Relaxed surfaces of HfNbFeMn3 (P63mc)

Miller indices refer to the conventional cell with roughly a = 5.0 Å, c = 8.1 Å. A slab's termination, or an adsorbate's site, needn't be the most stable one. Unless it was free, the lattice is the bulk crystal's, which may come from another functional.

A (10-10) slab (8 Fe, 8 Hf, 24 Mn and 8 Nb atoms), relaxed in r2SCAN:
48
Lattice="5.0203 0 0 0 8.0536 0 0 0 30.6384" pbc="T T F"
Mn 2.51 6.078 7.367
Hf 0 4.547 7.592
Nb 0 7.468 7.751
Mn 1.241 1.988 8.167
Mn 3.78 1.988 8.167
Fe 2.51 4.029 8.924
Fe 2.51 8.036 9.018
Mn 1.272 6.002 9.655
Mn 3.748 6.002 9.655
Nb 0 3.484 10.296
Hf 0 0.511 10.378
Mn 2.51 2.019 10.378
Mn 0 6.022 11.743
Hf 2.51 4.522 11.788
Nb 2.51 7.505 11.81
Mn 1.252 2.001 12.456
Mn 3.768 2.001 12.456
Fe 0 4.013 13.173
Fe 0 8.037 13.207
Mn 1.249 6.018 13.931
Mn 3.771 6.018 13.931
Hf 2.51 0.5 14.586
Mn 0 2.007 14.637
Nb 2.51 3.482 14.559
Mn 2.51 6.034 16.002
Hf 0 4.527 16.052
Nb 0 7.508 16.079
Mn 1.261 1.991 16.708
Mn 3.759 1.991 16.708
Fe 2.51 4.01 17.431
Fe 2.51 8.04 17.465
Mn 1.258 6.028 18.182
Mn 3.762 6.028 18.182
Nb 0 3.479 18.828
Hf 0 0.495 18.85
Mn 2.51 1.995 18.896
Hf 2.51 4.538 20.261
Mn 0 6.045 20.26
Nb 2.51 7.511 20.342
Mn 1.238 1.975 20.983
Mn 3.782 1.975 20.983
Fe 0 4.01 21.621
Fe 0 0.003 21.714
Mn 1.269 6.014 22.471
Mn 3.751 6.014 22.471
Nb 2.51 3.442 22.888
Hf 2.51 0.52 23.046
Mn 0 2.05 23.272

A (0001) slab (8 Fe, 8 Hf, 24 Mn and 8 Nb atoms), relaxed in r2SCAN with the first 16 atoms held:
48
Lattice="5.0203 0 0 0 8.5087 0 0 0 29.6147" pbc="T T F"
Nb 2.51 1.366 13.017
Nb 0 5.621 13.017
Fe 2.51 4.236 13.544
Fe 0 8.49 13.544
Hf 0 2.858 14.061
Hf 2.51 7.112 14.061
Mn 1.25 0.747 15.554
Mn 3.77 0.747 15.554
Mn 2.51 2.817 15.566
Mn 1.26 5.002 15.554
Mn 3.76 5.002 15.554
Mn 0 7.071 15.566
Nb 0 2.888 17.043
Nb 2.51 7.142 17.043
Fe 0 0.019 17.571
Fe 2.51 4.273 17.571
Mn 1.258 0.67 7.434
Mn 3.762 0.67 7.434
Mn 1.252 4.924 7.434
Mn 3.768 4.924 7.434
Mn 2.51 2.767 7.467
Mn 0 7.021 7.467
Nb 0 2.862 8.94
Nb 2.51 7.116 8.94
Fe 0 0.053 9.487
Fe 2.51 4.307 9.487
Hf 2.51 1.399 10.032
Hf 0 5.654 10.032
Mn 0 1.454 11.532
Mn 1.259 3.513 11.515
Mn 3.761 3.513 11.515
Mn 2.51 5.708 11.532
Mn 1.251 7.768 11.515
Mn 3.77 7.768 11.515
Hf 2.51 1.4 18.073
Hf 0 5.654 18.073
Mn 0 1.44 19.619
Mn 1.257 3.513 19.593
Mn 3.763 3.513 19.593
Mn 2.51 5.695 19.619
Mn 1.253 7.768 19.593
Mn 3.767 7.768 19.593
Nb 2.51 1.41 20.986
Nb 0 5.664 20.986
Fe 2.51 4.229 21.629
Fe 0 8.483 21.629
Hf 0 2.853 22.024
Hf 2.51 7.108 22.024

A (10-11) slab (12 Fe, 12 Hf, 36 Mn and 12 Nb atoms), relaxed in r2SCAN with the first 30 atoms held:
72
Lattice="9.4902 0 0 2.6558 9.5157 0 0 0 25.8953" pbc="T T F"
Mn 6.447 2.044 10.752
Mn 7.098 4.475 10.776
Mn 7.775 6.801 10.752
Mn 8.426 9.233 10.776
Hf 8.588 0.176 11.309
Hf 9.915 4.934 11.309
Hf 3.843 1.483 11.964
Mn 1.025 2.185 12.012
Hf 5.17 6.241 11.964
Mn 2.353 6.943 12.012
Fe 8.149 2.871 12.353
Fe 9.477 7.629 12.353
Mn 5.776 3.525 12.673
Nb 2.956 4.201 12.707
Mn 7.104 8.283 12.673
Nb 4.284 8.959 12.707
Nb 6.373 0.804 13.388
Nb 7.701 5.561 13.388
Mn 9.193 1.235 13.909
Mn 9.865 3.661 13.944
Mn 10.521 5.993 13.909
Mn 11.192 8.419 13.944
Fe 2.076 1.884 14.241
Fe 3.404 6.642 14.241
Mn 3.792 0.136 14.562
Mn 4.442 2.568 14.586
Mn 5.12 4.894 14.562
Mn 5.77 7.325 14.586
Hf 7.26 3.027 15.119
Hf 8.588 7.784 15.119
Hf 1.66 2.114 7.698
Hf 2.988 6.872 7.698
Mn 3.717 4.099 8.078
Mn 5.045 8.857 8.078
Hf 6.396 3.399 8.273
Hf 7.724 8.157 8.273
Fe 9.449 0.032 8.594
Fe 10.777 4.79 8.594
Mn 7.032 0.619 8.694
Mn 8.36 5.376 8.694
Nb 4.219 1.346 9.021
Nb 5.547 6.104 9.021
Nb 9.002 2.7 9.642
Nb 10.33 7.458 9.642
Mn 1.706 0.82 10.114
Mn 2.357 3.177 10.089
Mn 3.034 5.578 10.114
Mn 3.685 7.935 10.089
Fe 4.736 3.791 10.424
Fe 6.064 8.549 10.424
Mn 7.841 0.287 15.845
Hf 2.527 4.339 15.752
Mn 9.168 5.045 15.845
Hf 3.855 9.096 15.752
Fe 5.492 0.974 16.167
Fe 6.82 5.732 16.167
Mn 3.136 1.599 16.483
Mn 4.464 6.357 16.483
Nb 9.817 2.316 16.588
Nb 11.145 7.074 16.588
Nb 5.069 3.724 17.062
Nb 6.396 8.481 17.062
Mn 7.188 1.795 17.829
Mn 7.791 4.087 17.814
Mn 8.516 6.552 17.829
Mn 9.119 8.845 17.814
Fe 10.315 4.648 17.939
Fe 11.643 9.406 17.939
Mn 1.842 0.616 18.432
Mn 2.617 2.951 18.387
Mn 3.17 5.374 18.432
Mn 3.945 7.709 18.387

A (11-20) slab (12 Fe, 12 Hf, 36 Mn and 12 Nb atoms, net moment 4.1 μB), relaxed in r2SCAN with the first 24 atoms held:
72
Lattice="8.0536 0 0 0 8.5087 0 0 0 28.811" pbc="T T F"
Mn 6.02 0.747 12.531
Mn 1.994 3.507 12.52
Mn 6.02 5.002 12.52
Mn 1.994 7.761 12.531
Fe 8.038 0.019 13.78
Mn 2.006 1.438 13.78
Hf 4.528 2.858 13.78
Nb 7.51 2.888 13.78
Nb 3.483 5.621 13.78
Hf 0.501 5.651 13.78
Mn 6.033 7.071 13.78
Fe 4.011 8.49 13.78
Mn 6.02 0.747 15.03
Mn 1.994 3.507 15.041
Mn 6.02 5.002 15.041
Mn 1.994 7.761 15.03
Hf 0.501 1.396 16.291
Nb 3.483 1.366 16.291
Mn 6.033 2.817 16.291
Fe 4.011 4.236 16.291
Fe 8.038 4.273 16.291
Mn 2.006 5.692 16.291
Hf 4.528 7.112 16.291
Nb 7.51 7.142 16.291
Mn 2.006 3.843 7.309
Mn 6.033 4.666 7.309
Mn 6.087 0.926 7.375
Mn 2.061 7.583 7.375
Mn 1.97 1.476 8.713
Mn 5.996 7.033 8.713
Fe 8.04 0.003 8.866
Hf 4.486 2.835 8.857
Nb 7.522 2.888 8.905
Nb 3.495 5.621 8.905
Hf 0.46 5.673 8.857
Fe 4.013 8.505 8.866
Mn 6.023 0.745 9.984
Mn 1.989 3.542 9.96
Mn 6.016 4.967 9.96
Mn 1.996 7.763 9.984
Hf 0.504 1.402 11.306
Nb 3.492 1.363 11.311
Mn 6.029 2.819 11.299
Fe 4.009 4.236 11.278
Fe 8.035 4.273 11.278
Mn 2.002 5.689 11.299
Hf 4.531 7.107 11.306
Nb 7.518 7.145 11.311
Mn 1.993 3.496 17.526
Mn 6.02 5.012 17.526
Mn 6.019 0.741 17.564
Mn 1.993 7.768 17.564
Fe 8.037 0.027 18.801
Mn 1.998 1.444 18.786
Hf 4.53 2.867 18.761
Nb 7.526 2.868 18.787
Hf 0.504 5.641 18.761
Nb 3.499 5.64 18.787
Mn 6.025 7.065 18.786
Fe 4.01 8.482 18.801
Mn 1.967 3.529 20.05
Mn 5.994 4.979 20.05
Mn 6.018 0.712 20.152
Mn 1.991 7.796 20.152
Nb 3.518 1.343 21.043
Nb 7.544 7.166 21.043
Hf 0.487 1.405 21.203
Fe 3.965 4.23 21.173
Fe 7.991 4.279 21.173
Hf 4.514 7.103 21.203
Mn 5.988 2.768 21.442
Mn 1.961 5.74 21.442

A (10-12) slab (8 Fe, 8 Hf, 24 Mn and 8 Nb atoms, net moment 1 μB), relaxed in r2SCAN with the first 19 atoms held:
48
Lattice="5.0203 0 0 0 11.7157 0 0 0 26.3083" pbc="T T F"
Mn 1.26 6.686 11.062
Mn 3.76 6.686 11.062
Hf 2.51 4.127 11.429
Mn 0 0.335 11.546
Fe 0 2.771 12.001
Fe 2.51 8.602 12.027
Mn 0 5.191 12.494
Nb 2.51 1.402 12.57
Mn 1.26 10.539 12.959
Mn 3.76 10.539 12.959
Hf 0 7.956 13.349
Nb 2.51 6.155 13.616
Mn 1.25 3.596 13.987
Mn 3.77 3.596 13.987
Hf 0 1.037 14.354
Mn 2.51 8.961 14.47
Fe 2.51 11.397 14.926
Fe 0 5.512 14.951
Mn 2.51 2.101 15.418
Hf 0 2.246 7.648
Nb 2.51 0.62 7.98
Mn 1.254 9.811 8.06
Mn 3.766 9.811 8.06
Mn 2.51 3.394 8.474
Hf 0 7.121 8.597
Fe 2.51 5.797 9.099
Fe 0 11.682 9.087
Mn 2.51 8.244 9.51
Nb 0 4.438 9.671
Mn 1.244 1.898 10.033
Mn 3.776 1.898 10.033
Hf 2.51 11.016 10.462
Nb 0 9.209 10.68
Nb 0 9.991 15.511
Mn 1.254 7.452 15.869
Mn 3.767 7.452 15.869
Hf 2.51 4.853 16.245
Nb 0 3.02 16.654
Mn 1.24 0.51 16.893
Mn 3.78 0.51 16.893
Hf 2.51 9.7 17.263
Mn 0 5.929 17.43
Fe 2.51 2.523 17.787
Fe 0 8.416 17.801
Nb 2.51 6.956 18.234
Mn 0 10.824 18.544
Mn 1.274 4.397 18.859
Mn 3.747 4.397 18.859

A (11-22) slab (12 Fe, 12 Hf, 36 Mn and 12 Nb atoms), relaxed in r2SCAN with the first 24 atoms held:
72
Lattice="8.5087 0 0 0 9.4902 0 0 0 26.9995" pbc="T T F"
Nb 7.142 4.445 11.76
Nb 5.621 9.19 11.76
Mn 3.507 1.631 12.042
Mn 7.761 1.625 12.033
Fe 4.273 3.997 12.04
Mn 0.747 6.376 12.042
Mn 5.002 6.37 12.033
Fe 8.49 8.742 12.04
Hf 1.396 3.558 12.313
Hf 2.858 8.303 12.313
Mn 5.692 2.281 13.109
Mn 7.071 7.026 13.109
Nb 1.366 1.028 13.891
Nb 2.888 5.773 13.891
Fe 4.236 0.58 14.17
Mn 3.507 2.953 14.163
Mn 7.761 2.958 14.172
Fe 0.019 5.325 14.17
Mn 0.747 7.698 14.163
Mn 5.002 7.704 14.172
Hf 7.112 0.141 14.443
Hf 5.651 4.886 14.443
Mn 1.438 3.609 15.239
Mn 2.817 8.354 15.239
Mn 0.833 3.695 7.628
Mn 4.889 3.818 7.602
Mn 3.421 8.44 7.628
Mn 7.874 8.563 7.602
Nb 7.095 1.857 7.712
Nb 5.668 6.603 7.712
Fe 4.337 1.417 7.848
Fe 8.426 6.162 7.849
Hf 1.404 1.01 8.156
Hf 2.85 5.755 8.156
Mn 7.055 4.387 8.795
Mn 5.708 9.132 8.795
Nb 2.888 3.169 9.659
Nb 1.366 7.914 9.659
Mn 3.511 0.318 9.867
Mn 7.768 0.309 9.89
Fe 0.027 2.694 9.898
Mn 0.744 5.064 9.867
Mn 4.995 5.054 9.89
Fe 4.227 7.439 9.898
Hf 5.647 2.253 10.205
Hf 7.116 6.998 10.205
Mn 1.436 0.976 10.993
Mn 2.818 5.721 10.993
Nb 5.625 2.339 16.017
Nb 7.138 7.084 16.017
Fe 8.465 1.906 16.328
Mn 3.516 4.305 16.297
Mn 7.761 4.278 16.288
Fe 4.298 6.651 16.328
Mn 5.002 9.023 16.287
Mn 0.738 9.05 16.297
Hf 2.846 1.456 16.576
Hf 1.408 6.201 16.576
Mn 7.035 0.172 17.354
Mn 5.728 4.917 17.354
Nb 1.372 3.657 18.068
Nb 2.882 8.402 18.068
Fe 4.254 3.171 18.327
Fe 0 7.916 18.327
Mn 4.936 0.816 18.467
Mn 0.712 0.88 18.51
Mn 3.542 5.625 18.51
Mn 7.827 5.561 18.467
Hf 7.088 2.768 18.612
Hf 5.675 7.513 18.612
Mn 2.768 1.592 19.676
Mn 1.486 6.337 19.675

A (21-30) slab (16 Fe, 16 Hf, 48 Mn and 16 Nb atoms), relaxed in r2SCAN:
96
Lattice="8.0536 0 0 0 13.161 0 0 0 27.5207" pbc="T T F"
Mn 2.005 4.374 7.461
Mn 5.994 3.435 7.612
Mn 5.988 9.963 7.625
Hf 0.507 11.297 7.684
Nb 3.429 11.233 7.848
Mn 2.054 0.571 8.148
Mn 1.959 7.014 8.221
Fe 3.967 8.578 8.189
Fe 8.039 8.645 8.226
Mn 6 12.245 8.514
Hf 4.517 5.672 8.667
Nb 7.517 5.629 8.758
Hf 0.483 2.746 9.233
Mn 2.003 9.445 9.166
Nb 3.49 2.796 9.306
Mn 6.024 7.986 9.419
Mn 6.022 1.479 9.547
Fe 3.999 0.006 9.694
Fe 0.008 13.158 9.685
Mn 1.983 5.084 9.907
Mn 2.001 11.788 9.944
Mn 6.038 3.737 10.181
Hf 4.532 10.321 10.308
Nb 7.566 10.352 10.307
Nb 3.487 7.441 10.735
Mn 2.003 0.951 10.775
Hf 0.513 7.467 10.764
Mn 6.02 6.089 11.085
Mn 6.029 12.679 11.08
Fe 4.011 4.647 11.307
Fe 8.043 4.656 11.347
Mn 1.996 9.816 11.545
Mn 1.989 3.246 11.578
Hf 4.532 1.834 11.933
Nb 7.522 1.865 11.948
Mn 6.036 8.378 11.858
Mn 2.008 5.598 12.409
Nb 3.477 12.121 12.381
Hf 0.513 12.154 12.4
Mn 6.028 4.178 12.698
Mn 6.027 10.754 12.718
Fe 4.017 9.306 12.928
Fe 8.044 9.33 12.942
Mn 1.996 1.321 13.191
Mn 1.998 7.895 13.162
Hf 4.533 6.498 13.494
Nb 7.509 6.523 13.519
Mn 6.038 13.059 13.498
Nb 3.482 3.644 14.002
Hf 0.506 3.668 14.028
Mn 2.011 10.268 14.023
Mn 6.023 8.846 14.33
Mn 6.025 2.272 14.359
Fe 4.017 0.836 14.579
Fe 8.044 0.861 14.594
Mn 2.001 5.988 14.823
Mn 2.001 12.574 14.803
Mn 6.035 4.568 15.113
Hf 4.539 11.173 15.121
Nb 7.504 11.207 15.141
Hf 0.505 8.332 15.588
Nb 3.495 8.301 15.573
Mn 2.009 1.788 15.664
Mn 6.016 6.92 15.943
Mn 6.023 0.35 15.976
Fe 4.017 5.51 16.175
Fe 8.038 5.519 16.214
Mn 1.993 4.077 16.436
Mn 2.003 10.648 16.441
Mn 6.03 9.215 16.747
Hf 4.54 2.699 16.757
Nb 7.513 2.725 16.787
Hf 0.505 13.006 17.213
Nb 3.539 12.975 17.214
Mn 2.011 6.429 17.34
Mn 6.01 5.082 17.614
Mn 6.028 11.539 17.577
Fe 4.034 10.169 17.836
Fe 8.026 10.16 17.827
Mn 1.996 8.687 17.974
Mn 1.998 2.181 18.102
Nb 7.517 7.37 18.215
Hf 4.51 7.42 18.288
Mn 6.03 0.722 18.355
Nb 3.49 4.537 18.764
Hf 0.49 4.494 18.854
Mn 1.974 11.082 19.007
Fe 4.013 1.521 19.294
Fe 7.994 1.589 19.332
Mn 5.985 3.152 19.3
Mn 6.081 9.595 19.374
Nb 7.456 12.094 19.673
Hf 4.534 12.03 19.837
Mn 1.962 0.203 19.896
Mn 1.968 6.731 19.909
Mn 6.032 5.792 20.06
